Relaxed structures: amorphous SiO2/HfO2 with an oxide layer of 75% Lu and 25% Ce

Each slab has the added oxide between SiO2 below and HfO2 above. Learned potentials melted, quenched and relaxed it. DFT then relaxed only its middle, for up to 12 steps.

A slab (Ce2Hf24Lu6O109Si24), relaxed in r2SCAN:
165
Lattice="10.5 0 0 0 10.5 0 0 0 29" pbc="T T F"
O 10.183 8.895 5.047
O 0.717 1.18 5.27
O 9.416 6.224 5.318
O 10.373 3.712 5.396
O 7.665 4.291 5.667
Si 0.645 10.102 5.742
O 4.187 0.811 5.765
O 5.076 3.48 5.81
Si 9.2 7.764 5.813
O 2.51 2.918 5.947
O 7.568 8.087 5.867
O 2.205 9.547 5.898
Si 9.216 4.729 5.972
Si 0.905 2.618 6.073
O 4.89 8.663 6.22
Si 3.995 2.358 6.339
Si 6.223 4.49 6.415
O 5.842 6.102 6.377
Si 3.746 9.859 6.438
Si 6.169 7.696 6.675
O 10.27 10.38 7.075
O 9.73 7.758 7.348
O 9.373 4.705 7.602
O 0.59 2.769 7.693
O 6.368 3.982 7.943
O 4.166 2.169 7.959
Si 9.988 9.17 8.089
O 3.679 10.112 8.058
O 6.127 0.39 8.24
O 6.428 7.874 8.299
Si 10.389 3.931 8.614
Si 4.596 0.791 8.721
O 0.977 9.071 8.709
O 8.571 9.499 8.766
Si 7.286 10.331 9.229
O 0.616 5.165 9.326
Si 6.02 4.572 9.451
O 4.457 4.965 9.747
O 9.878 2.898 9.907
O 6.824 5.947 9.855
O 7.997 1.061 10.014
Si 6.271 7.571 9.972
O 4.625 1.074 10.301
O 4.66 7.498 10.278
Si 0.906 9.177 10.306
O 6.517 9.34 10.274
O 6.284 3.283 10.437
Si 9.483 1.39 10.584
Si 0.814 6.155 10.609
O 0.247 7.702 10.602
O 10.395 10.487 10.557
O 2.4 6.262 10.726
Si 3.975 6.12 10.804
O 2.251 9.413 11.118
Si 5.237 2.308 11.248
O 6.711 7.635 11.764
O 0.091 5.487 11.867
O 4.094 3.083 12.024
O 9.403 1.636 12.166
O 5.965 1.448 12.448
O 4.42 5.941 12.361
Lu 5.837 9.816 12.384
Lu 9.391 3.767 12.547
O 9.142 7.859 12.787
Si 2.434 9.254 12.759
O 7.915 5.485 12.907
Si 7.742 7.091 12.875
O 3.932 9.728 13.11
O 2.041 7.761 13.187
Lu 9.605 9.92 13.44
O 1.298 10.275 13.388
Lu 0.402 6.631 13.784
O 0.428 3.984 13.949
Si 4.234 5.625 13.927
Lu 4.58 2.561 14.012
O 8.004 3.27 14.119
O 7.349 9.862 14.094
O 2.904 4.711 14.175
O 5.443 4.622 14.435
O 7.009 7.358 14.43
O 2.486 2.202 14.581
Si 1.769 3.674 14.75
O 4.187 6.888 14.912
O 10.332 8.515 14.92
O 9.763 0.841 15.049
Hf 7.477 4.971 14.956
O 9.204 5.966 15.232
Si 6.995 8.803 15.344
Lu 1.34 0.532 15.355
O 5.844 1.647 15.449
Ce 7.822 1.678 15.685
O 1.305 6.672 16.064
O 5.649 9.199 16.124
O 1.518 3.796 16.324
O 2.204 9.321 16.253
Hf 3.077 7.556 16.383
Hf 9.81 7.426 16.469
O 8.208 8.879 16.458
O 7.83 3.862 16.593
O 3.555 0.667 17.694
O 7.217 0.848 17.858
O 3.146 6.08 17.867
O 7.51 6.488 17.879
Hf 1.472 4.881 17.968
Hf 5.285 10.244 17.957
O 10.37 0.66 18.059
O 10.21 5.847 18.084
O 10.334 8.541 18.1
O 3.905 8.545 18.298
Hf 8.046 4.616 18.463
Hf 8.665 9.811 18.544
Ce 1.957 10.032 18.502
O 6.696 9.008 18.835
O 1.208 3.29 19.017
O 6.425 3.724 19.098
O 8.866 3.019 19.338
Hf 0.015 1.929 19.682
Hf 6.972 1.937 19.713
Hf 3.359 7.049 19.678
Hf 10.43 7.197 19.736
Hf 7.039 7.268 19.689
O 1.713 8.304 19.85
O 5.429 0.66 19.873
O 1.675 5.823 20.044
O 8.8 8.409 20.017
O 8.659 0.611 20.145
O 5.224 6.387 20.097
O 1.545 0.649 20.216
O 8.628 5.847 20.172
O 3.444 1.856 21.815
O 6.944 1.853 21.816
O 10.45 1.858 21.817
O 3.443 7.105 21.814
O 6.947 7.102 21.812
O 10.455 7.108 21.815
O 3.441 4.578 22.012
O 6.943 4.576 22.009
O 10.444 4.579 22.009
O 3.445 9.829 22.015
O 6.944 9.826 22.009
O 10.446 9.828 22.014
Hf 1.695 0.443 22.302
Hf 5.194 0.442 22.3
Hf 8.694 0.44 22.301
Hf 1.693 5.695 22.298
Hf 5.192 5.69 22.294
Hf 8.693 5.691 22.296
Hf 3.44 3.105 23.401
Hf 6.941 3.104 23.4
Hf 10.444 3.107 23.401
Hf 3.445 8.354 23.401
Hf 6.944 8.352 23.398
Hf 10.447 8.356 23.403
O 1.694 1.814 23.774
O 5.192 1.809 23.774
O 8.69 1.809 23.772
O 5.192 4.25 23.822
O 1.69 4.256 23.827
O 8.692 4.251 23.823
O 1.694 7.062 23.774
O 5.195 7.057 23.767
O 8.695 7.059 23.767
O 1.696 9.504 23.831
O 5.196 9.499 23.826
O 8.693 9.5 23.826

A slab (Ce2Hf24Lu6O109Si24), relaxed in r2SCAN:
165
Lattice="10.5 0 0 0 10.5 0 0 0 29" pbc="T T F"
O 1.71 0.561 5.267
O 2.025 3.406 5.394
O 9.518 6.581 5.646
O 8.828 3.955 5.705
O 2.77 6.049 5.656
O 10.242 9.147 5.74
O 4.935 7.755 5.769
O 2.35 8.626 5.774
Si 1.447 2 5.987
O 10.325 1.927 6.11
Si 1.227 9.735 6.11
O 7.623 1.511 6.215
Si 3.375 7.465 6.225
O 7.717 8.217 6.321
Si 2.111 4.739 6.37
Si 9.323 7.994 6.429
Si 8.882 2.516 6.482
Si 9.522 5.212 6.489
Si 6.15 8.318 6.741
O 5.924 9.937 6.833
O 0.576 4.932 6.869
Si 6.875 0.625 7.381
O 2.175 1.933 7.445
O 3.033 4.495 7.666
O 1.116 10.161 7.699
O 8.635 5.38 7.856
O 3.365 7.484 7.85
O 9.944 7.774 7.935
O 8.842 2.826 8.08
O 5.944 7.46 8.121
O 8.086 10.448 8.226
O 5.98 1.523 8.373
Si 1.67 0.915 8.597
Si 8.258 4.146 8.832
Si 4.543 7.228 8.94
O 6.67 3.954 9.055
Si 3.308 4.39 9.226
Si 5.726 2.712 9.417
O 4.184 3.064 9.416
O 0.691 1.793 9.528
O 4.216 5.703 9.51
Si 10.14 8.108 9.508
O 2.87 0.318 9.559
Si 8.443 10.462 9.824
O 9.848 9.674 9.876
O 1.993 4.103 10.127
O 1.103 7.867 10.173
O 8.758 4.58 10.303
O 9.152 7.171 10.356
O 4.742 7.861 10.423
O 8.427 1.379 10.642
O 7.381 9.503 10.624
Si 1.239 2.768 10.75
O 6.048 2.344 10.929
Si 8.493 5.943 11.145
Si 2.974 0.402 11.198
O 6.915 6.336 11.226
O 2.265 1.806 11.573
O 0.097 3.182 11.727
Si 5.543 7.098 11.654
Si 1.373 8.25 11.742
Si 7.335 1.945 11.78
O 2.286 9.554 11.79
O 4.385 0.447 11.98
Si 7.075 9.557 12.207
O 1.821 6.868 12.521
O 5.866 8.477 12.516
O 6.955 0.616 12.624
O 9.147 5.728 12.631
O 4.867 6.038 12.671
O 0.09 8.53 12.717
O 7.684 3.17 12.784
O 8.059 8.993 13.34
Si 4.492 1.038 13.531
Lu 9.731 3.37 13.534
O 5.045 2.519 13.579
Hf 0.075 6.624 13.759
Lu 5.949 4.311 13.973
Lu 3.214 6.292 14.084
O 3.013 0.84 14.228
O 9.384 1.411 14.332
O 0.756 4.744 14.271
Lu 9.762 9.851 14.352
O 3.858 8.179 14.504
O 5.275 10.484 14.559
Ce 6.363 8.363 14.951
O 6.987 6.296 15.056
O 4.218 4.79 15.194
O 9.653 7.704 15.16
O 1.557 6.684 15.496
Hf 3.349 9.863 15.487
O 1.254 9.548 15.624
O 9.303 3.724 15.83
Lu 8.083 1.873 15.967
O 6.547 3.567 16.024
O 8.108 9.918 15.964
O 5.001 8.902 16.545
Ce 1.049 4.395 16.592
Hf 0.582 7.979 16.625
Lu 7.94 5.168 16.683
Hf 4.583 4.325 17.107
O 2.83 2.991 17.199
O 10.021 6.037 17.396
O 3.413 0.244 17.489
O 9.485 1.141 17.512
O 3.092 5.569 17.636
O 6.085 5.716 17.684
O 6.569 0.79 17.754
Hf 8.327 10.001 17.972
O 9.66 8.557 18.214
Hf 5.096 9.778 18.302
O 0.412 3.561 18.377
O 1.585 7.903 18.36
O 6.881 8.678 18.566
O 4.866 3.021 18.721
Hf 3.027 1.734 18.791
O 8.072 3.191 18.847
Hf 9.895 2.116 19.209
Hf 2.938 6.74 19.245
Hf 10.034 6.858 19.25
O 4.461 8.147 19.229
Hf 6.532 2.096 19.322
Hf 6.235 6.88 19.296
O 1.232 1.129 19.574
O 8.178 6.162 19.675
O 8.225 0.648 19.784
O 4.682 0.679 19.763
O 1.167 5.842 19.844
O 4.675 5.722 19.875
O 2.927 1.877 21.417
O 6.427 1.884 21.422
O 9.921 1.881 21.411
O 2.935 7.125 21.412
O 6.442 7.132 21.416
O 9.926 7.127 21.407
O 2.932 4.598 21.613
O 6.431 4.605 21.619
O 9.931 4.599 21.608
O 2.934 9.85 21.604
O 6.432 9.854 21.611
O 9.928 9.853 21.601
Hf 1.18 0.466 21.89
Hf 4.682 0.469 21.902
Hf 8.18 0.473 21.896
Hf 1.181 5.712 21.894
Hf 4.682 5.716 21.901
Hf 8.184 5.72 21.898
Hf 2.928 3.127 23.004
Hf 6.429 3.134 23.008
Hf 9.927 3.128 23
Hf 2.933 8.379 22.995
Hf 6.437 8.382 23.001
Hf 9.932 8.381 22.991
O 1.172 1.831 23.365
O 4.675 1.835 23.378
O 8.18 1.839 23.374
O 1.179 4.275 23.428
O 4.676 4.278 23.433
O 8.181 4.282 23.429
O 1.181 7.084 23.36
O 4.687 7.085 23.371
O 8.191 7.088 23.373
O 1.183 9.526 23.415
O 4.682 9.526 23.425
O 8.185 9.532 23.422

A slab (Ce2Hf24Lu6O109Si24), relaxed in r2SCAN:
165
Lattice="10.5 0 0 0 10.5 0 0 0 30" pbc="T T F"
O 8.546 9.016 5.495
O 9.991 1.163 5.692
O 8.214 6.169 5.725
O 1.482 3.083 6.121
O 9.409 3.753 6.138
Si 9.007 10.452 6.247
O 6.736 4.058 6.321
Si 7.879 7.685 6.259
O 2.165 5.665 6.404
O 6.249 7.796 6.414
O 7.59 0.715 6.464
Si 10.462 2.546 6.482
Si 8.198 4.75 6.568
O 4.088 3.887 6.741
O 3.49 7.952 6.708
Si 2.477 4.132 6.889
O 5.176 10.099 6.93
Si 4.969 8.501 7.152
Si 2.273 7.023 7.302
Si 5.566 3.624 7.37
O 0.841 7.789 7.352
Si 6.334 0.602 7.482
O 9.816 9.944 7.572
O 5.664 2.043 7.682
O 8.616 7.689 7.697
O 10.492 2.224 8.064
Si 10.016 8.405 8.073
O 8.33 4.993 8.185
O 2.137 4.033 8.474
O 4.992 8.235 8.741
O 6.987 0.029 8.847
O 5.89 4.426 8.769
O 2.608 6.528 8.827
Si 7.31 4.896 9.449
Si 0.301 2.738 9.582
O 10.482 8.409 9.644
Si 1.9 5.209 9.691
O 0.365 4.381 9.998
Si 4.287 8.681 10.132
O 7.146 6.32 10.204
O 2.674 8.827 10.207
O 9.545 2.026 10.331
O 1.649 2.08 10.252
Si 6.557 10.329 10.385
O 4.928 10.146 10.482
O 7.672 3.772 10.56
Si 1.214 8.151 10.692
O 2.845 4.509 10.869
O 1.311 6.516 10.913
O 7.184 8.912 10.9
O 7.095 1.153 11.109
Si 8.196 2.341 11.132
Si 6.586 7.426 11.241
O 4.918 7.601 11.199
Si 2.487 2.983 11.404
O 3.604 2.002 11.927
O 0.998 8.919 12.089
Lu 2.398 0.345 12.401
O 1.359 3.207 12.552
Lu 0.737 5.115 12.605
O 8.597 2.396 12.685
O 6.797 7.056 12.777
O 3.795 9.51 13.18
O 9.224 4.917 13.281
Si 8.793 3.44 13.866
Ce 4.895 8.102 13.997
O 1.255 0.438 14.145
Lu 0.828 8.873 14.309
Lu 7.951 6.297 14.452
O 7.353 3.814 14.551
O 9.499 7.834 14.612
O 6.506 9.304 14.57
O 1.207 5.376 14.651
O 2.554 7.635 14.8
O 9.777 2.989 15.03
O 6.423 1.326 15.238
O 5.847 6.302 15.265
O 8.82 0.092 15.416
Si 2.151 6.287 15.616
Si 7.218 10.421 15.562
Si 6.564 2.874 15.689
O 5.165 3.679 15.767
Lu 0.189 1.138 15.896
O 3.491 5.563 16.065
Si 5.05 5.239 16.247
O 0.581 9.482 16.443
Lu 10.37 4.599 16.501
O 8.746 6.146 16.459
Ce 9.31 8.286 16.814
O 1.184 6.413 16.922
O 1.049 2.829 16.967
O 7.074 9.701 17.016
O 7.367 2.938 17.058
O 5.522 5.365 17.77
O 0.026 4.671 18.649
O 0.201 0.902 18.654
O 5.537 1.028 18.75
O 0.12 8.098 18.744
O 2.701 1.026 18.817
O 8.041 7.976 18.78
O 5.511 8.096 18.829
O 8.054 0.976 18.905
Hf 1.41 2.732 18.928
O 2.591 4.567 18.862
O 2.66 8.062 18.851
Hf 6.884 2.64 18.996
O 7.744 4.584 19.061
Hf 1.403 6.328 19.09
Hf 6.672 6.38 19.105
Hf 1.43 9.79 19.141
Hf 6.65 9.826 19.076
O 5.197 3.057 20.112
Hf 4.104 1.109 20.259
Hf 9.283 4.564 20.341
Hf 4.082 8.078 20.305
Hf 9.406 1.02 20.352
O 10.473 2.808 20.392
Hf 3.9 4.559 20.387
O 5.184 6.171 20.435
Hf 9.323 8.043 20.403
O 10.478 6.303 20.563
O 0.026 9.775 20.625
O 5.174 9.847 20.566
O 7.979 2.735 20.798
O 2.72 2.78 20.788
O 2.665 6.336 20.788
O 7.939 6.385 20.828
O 7.944 9.728 20.773
O 2.688 9.815 20.768
O 3.848 1.046 22.459
O 9.1 1.048 22.468
O 3.846 4.55 22.461
O 9.097 4.551 22.468
O 3.849 8.049 22.46
O 9.099 8.047 22.467
O 1.32 1.053 22.659
O 6.572 1.055 22.659
O 1.318 4.553 22.656
O 6.571 4.554 22.66
O 1.321 8.052 22.658
O 6.573 8.054 22.661
Hf 2.434 2.804 22.944
Hf 2.435 6.303 22.944
Hf 2.436 9.803 22.945
Hf 7.686 2.804 22.951
Hf 7.687 6.304 22.953
Hf 7.688 9.804 22.952
Hf 5.099 1.052 24.045
Hf 5.099 4.553 24.045
Hf 5.099 8.053 24.046
Hf 10.352 1.052 24.051
Hf 10.352 4.552 24.05
Hf 10.352 8.052 24.05
O 3.804 2.801 24.415
O 9.056 2.804 24.424
O 3.806 6.304 24.416
O 9.057 6.304 24.427
O 3.806 9.801 24.417
O 9.058 9.8 24.425
O 0.998 2.804 24.472
O 6.245 2.803 24.473
O 0.999 6.302 24.471
O 6.246 6.303 24.473
O 0.998 9.804 24.471
O 6.246 9.805 24.472

A slab (Ce2Hf24Lu6O109Si24), relaxed in r2SCAN:
165
Lattice="10.5 0 0 0 10.5 0 0 0 29" pbc="T T F"
O 1.194 2.421 5.032
O 9.444 0.815 5.391
O 1.853 4.984 5.414
O 3.773 2.955 5.457
O 1.628 7.661 5.509
Si 2.246 3.444 5.749
O 3.962 6.274 5.736
O 5.391 8.342 5.666
O 7.312 9.922 5.69
O 5.031 0.62 5.806
O 1.341 10.381 5.81
Si 0.433 1.247 5.853
O 9.752 8.802 5.98
Si 2.404 6.354 6.104
O 6.418 5.698 6.237
Si 0.856 8.887 6.248
Si 8.786 10.09 6.243
Si 5.823 9.786 6.279
Si 4.861 2.137 6.364
O 6.269 3.005 6.376
Si 5.295 6.881 6.379
Si 6.443 4.4 7.229
O 2.088 3.343 7.348
O 0.125 1.775 7.357
O 2.34 6.485 7.734
O 1.108 8.76 7.845
O 4.353 1.982 7.915
O 5.719 9.681 7.908
O 8.699 10.322 7.858
O 5.27 7.155 7.981
O 5.158 4.375 8.224
Si 0.986 2.712 8.337
O 7.704 4.504 8.26
Si 1.553 7.498 8.747
Si 5.941 8.342 8.837
O 0.121 3.906 8.984
Si 4.531 3.133 9.072
O 7.519 8.4 9.196
O 0.337 6.563 9.325
Si 8.222 9.874 9.332
O 1.61 1.72 9.462
O 3.283 3.676 9.871
Si 7.556 4.612 9.88
Si 0.019 5.151 9.991
O 7.279 0.479 10.079
O 2.292 7.934 10.096
O 5.49 2.408 10.191
O 5.121 8.512 10.192
O 7.992 3.008 10.263
O 9.464 9.668 10.336
O 3.736 0.266 10.429
O 8.967 5.251 10.489
Si 2.321 1.008 10.727
O 6.372 5.111 10.734
Si 6.876 1.89 10.774
Si 4.49 9.559 11.213
O 1.302 10.316 11.154
Si 10.239 0.017 11.448
O 0.686 4.596 11.383
O 9.913 1.596 11.492
Si 2.452 7.646 11.71
Lu 2.814 4.215 11.787
O 3.036 6.222 11.993
O 2.482 1.926 12.061
Ce 9.249 3.402 12.172
O 3.454 8.822 12.195
O 5.633 10.049 12.252
O 7.09 2.091 12.384
O 1.104 7.896 12.631
O 9.992 9.971 12.965
Si 0.648 9.052 13.664
O 3.103 3.709 13.93
Si 5.656 10.044 13.877
Lu 2.787 1.475 14.175
O 8.894 2.82 14.175
O 4.936 0.998 14.317
O 1.869 9.944 14.259
O 7.205 10.284 14.342
O 0.834 5.249 14.505
Lu 6.916 1.989 14.59
O 5.016 8.851 14.711
Si 1.907 4.132 14.931
O 10.308 8.445 14.934
O 1.129 2.654 15.072
Lu 3.285 9.128 15.808
Lu 8.578 9.404 15.783
Lu 0.217 6.577 16.04
Ce 9.653 2.764 16.22
O 7.426 3.747 16.215
O 8.056 1.07 16.395
O 2.56 4.467 16.387
O 2.891 0.706 16.451
O 2.094 7.527 16.506
O 8.483 7.434 16.658
O 10.407 4.467 16.996
O 3.891 8.951 17.909
O 9.162 9.881 17.893
O 0.742 2.231 18.073
Hf 7.044 4.106 18.057
Hf 1.777 4.276 18.137
O 5.993 5.98 18.078
O 6.031 2.267 18.157
O 0.734 6.286 18.237
O 6.588 9.362 18.228
Hf 2.286 0.835 18.277
Hf 7.483 7.434 18.349
Hf 7.599 0.706 18.445
O 1.294 9.518 18.389
O 8.56 2.745 18.595
Hf 2.316 7.686 18.552
O 3.126 2.828 18.852
O 8.371 5.49 18.917
O 3.12 5.636 18.891
O 3.748 0.496 19.645
Hf 4.972 9.344 19.597
Hf 10.184 9.524 19.643
Hf 4.834 2.256 19.747
O 8.942 7.861 19.698
Hf 10.128 2.297 19.802
Hf 4.847 6.049 19.778
Hf 10.041 6.125 19.802
O 8.901 0.65 20.027
O 0.552 4.204 20.086
O 5.807 4.159 20.103
O 3.721 7.774 20.088
O 6.203 0.656 20.186
O 0.946 0.765 20.227
O 6.224 7.613 20.185
O 0.918 7.739 20.259
O 4.969 2.444 21.873
O 10.219 2.445 21.872
O 4.968 5.947 21.872
O 10.218 5.947 21.87
O 4.968 9.444 21.871
O 10.218 9.447 21.87
O 2.247 2.438 22.068
O 7.496 2.439 22.069
O 2.247 5.936 22.067
O 7.497 5.937 22.07
O 2.246 9.438 22.067
O 7.496 9.438 22.067
Hf 1.133 0.688 22.356
Hf 6.383 0.687 22.355
Hf 1.134 4.188 22.356
Hf 6.384 4.189 22.357
Hf 1.134 7.688 22.354
Hf 6.384 7.688 22.356
Hf 3.719 2.437 23.458
Hf 8.97 2.438 23.457
Hf 3.719 5.937 23.457
Hf 8.97 5.938 23.456
Hf 3.72 9.436 23.456
Hf 8.97 9.438 23.456
O 5.015 0.69 23.828
O 10.265 0.693 23.829
O 5.014 4.192 23.829
O 10.265 4.193 23.826
O 5.015 7.692 23.829
O 10.265 7.693 23.827
O 2.574 0.687 23.882
O 7.824 0.688 23.88
O 2.574 4.187 23.882
O 7.824 4.188 23.884
O 2.574 7.686 23.88
O 7.825 7.688 23.881

A slab (Ce2Hf24Lu6O109Si24), relaxed in r2SCAN:
165
Lattice="10.5 0 0 0 10.5 0 0 0 29" pbc="T T F"
O 4.05 3.231 5.144
O 6.595 4.036 5.217
O 1.349 4.02 5.396
O 7.47 6.649 5.407
O 6.12 1.372 5.554
O 3.249 5.728 5.627
O 5.039 7.69 5.562
Si 5.555 2.891 5.729
O 9.084 4.483 5.815
O 6.96 9.418 5.764
Si 2.902 4.169 5.877
Si 7.578 5.099 5.981
Si 6.583 7.89 6.043
O 8.576 0.774 6.235
Si 0.034 3.964 6.381
Si 3.808 7.034 6.391
Si 7.029 0.372 6.49
O 2.605 8.134 6.501
O 0.534 10.145 6.733
O 0.008 2.388 6.769
Si 9.966 0.881 7.045
O 5.448 2.96 7.335
Si 1.488 8.949 7.386
O 2.979 3.756 7.468
O 6.995 5.216 7.516
O 0.316 5.029 7.572
O 6.71 7.757 7.668
O 4.504 6.445 7.765
O 0.514 7.755 7.942
O 6.599 0.377 8.114
Si 6.077 6.374 8.235
Si 4.164 3.02 8.292
O 2.411 9.719 8.472
O 9.461 0.794 8.575
Si 0.559 6.25 8.583
O 3.743 1.508 8.7
Si 7.828 0.798 9.169
Si 3.323 0.149 9.432
O 1.934 6.133 9.437
O 5.006 3.609 9.636
O 7.413 2.261 9.656
O 9.896 5.957 9.675
O 5.816 6.596 9.795
O 4.686 9.976 10.022
O 7.557 4.695 10.072
Si 6.53 3.45 10.354
O 7.428 10.264 10.377
O 2.366 0.557 10.642
Si 8.707 5.647 10.705
O 8.062 7.129 10.938
Si 5.952 9.987 11.049
Si 2.05 6.28 11.053
Si 6.471 7.02 11.187
O 3.494 6.478 11.605
O 1.031 7.489 11.575
O 6.05 8.496 11.749
O 1.354 4.956 11.838
O 6.393 3.227 11.943
Si 1.692 0.81 12.058
O 1.071 2.294 12.104
O 9.024 5.085 12.18
O 6.152 5.971 12.34
O 0.641 10.098 12.338
O 5.73 0.322 12.402
Si 1.852 3.61 12.693
O 3.44 3.552 12.692
Si 1.1 8.587 12.77
O 2.873 0.77 13.2
Lu 5.047 2.234 13.28
O 2.622 8.715 13.337
Lu 4.264 5.852 13.424
Lu 10.435 5.672 13.652
Lu 7.356 4.971 13.827
O 0.205 7.949 13.931
Lu 6.349 9.232 14.078
O 1.299 3.974 14.181
Si 2.944 10.016 14.287
O 5.416 4.182 14.445
O 8.46 6.721 14.539
O 5.463 7.333 14.459
O 9.138 4.199 14.717
O 6.754 0.9 14.925
O 4.42 9.885 14.852
O 8.505 9.518 15.003
O 9.412 1.562 15.22
O 4.121 1.958 15.275
O 1.808 10.166 15.398
O 3.301 6.196 15.458
Si 8.237 0.553 15.564
Hf 9.572 7.826 15.655
O 0.32 6.12 15.823
Ce 10.42 3.317 16.053
Ce 3.933 3.757 16.183
Hf 5.1 7.138 16.389
Lu 5.25 0.599 16.548
O 6.592 5.838 16.54
O 6.132 8.958 16.482
O 1.782 4.252 17.01
Hf 1.918 6.32 17.044
O 7.951 0.389 17.177
O 0.674 8.242 17.216
Hf 1.537 10.139 17.389
O 0.282 1.156 17.512
O 3.433 7.886 17.633
O 3.294 0.486 17.718
O 4.128 5.346 17.688
O 8.713 7.744 17.668
O 9.216 4.499 17.792
O 4.961 2.554 17.945
Hf 7.657 5.783 18.204
Hf 7.325 9.3 18.257
O 6.165 7.55 18.715
O 5.796 10.44 18.778
O 0.847 6.229 18.96
O 6.523 4.641 19.251
Hf 10.198 7.97 19.251
O 0.703 9.783 19.317
Hf 4.253 1.042 19.398
Hf 4.633 4.406 19.411
Hf 4.351 7.974 19.442
Hf 10.19 1.251 19.456
O 0.884 2.818 19.5
Hf 10.284 4.432 19.527
O 8.646 9.576 19.784
O 8.889 2.727 19.928
O 8.883 6.27 19.901
O 3.55 2.803 20.035
O 3.667 6.198 20.003
O 3.495 9.706 19.999
O 4.754 0.989 21.592
O 10.002 0.989 21.585
O 4.751 4.485 21.593
O 10.001 4.486 21.587
O 4.749 7.983 21.586
O 9.998 7.984 21.581
O 2.224 0.988 21.786
O 7.471 0.984 21.783
O 2.221 4.486 21.787
O 7.47 4.483 21.785
O 2.217 7.986 21.776
O 7.469 7.985 21.775
Hf 3.338 2.738 22.077
Hf 8.586 2.735 22.07
Hf 3.335 6.237 22.07
Hf 8.585 6.235 22.064
Hf 3.335 9.735 22.068
Hf 8.585 9.734 22.062
Hf 0.748 0.984 23.173
Hf 5.999 0.982 23.177
Hf 0.746 4.486 23.176
Hf 5.999 4.484 23.178
Hf 0.746 7.985 23.168
Hf 5.998 7.983 23.17
O 9.949 2.737 23.547
O 4.699 6.238 23.548
O 9.948 6.24 23.543
O 4.701 9.733 23.543
O 9.95 9.736 23.538
O 1.892 2.736 23.6
O 4.7 2.738 23.556
O 7.143 2.732 23.596
O 1.89 6.238 23.594
O 7.143 6.236 23.592
O 1.892 9.732 23.593
O 7.144 9.731 23.593
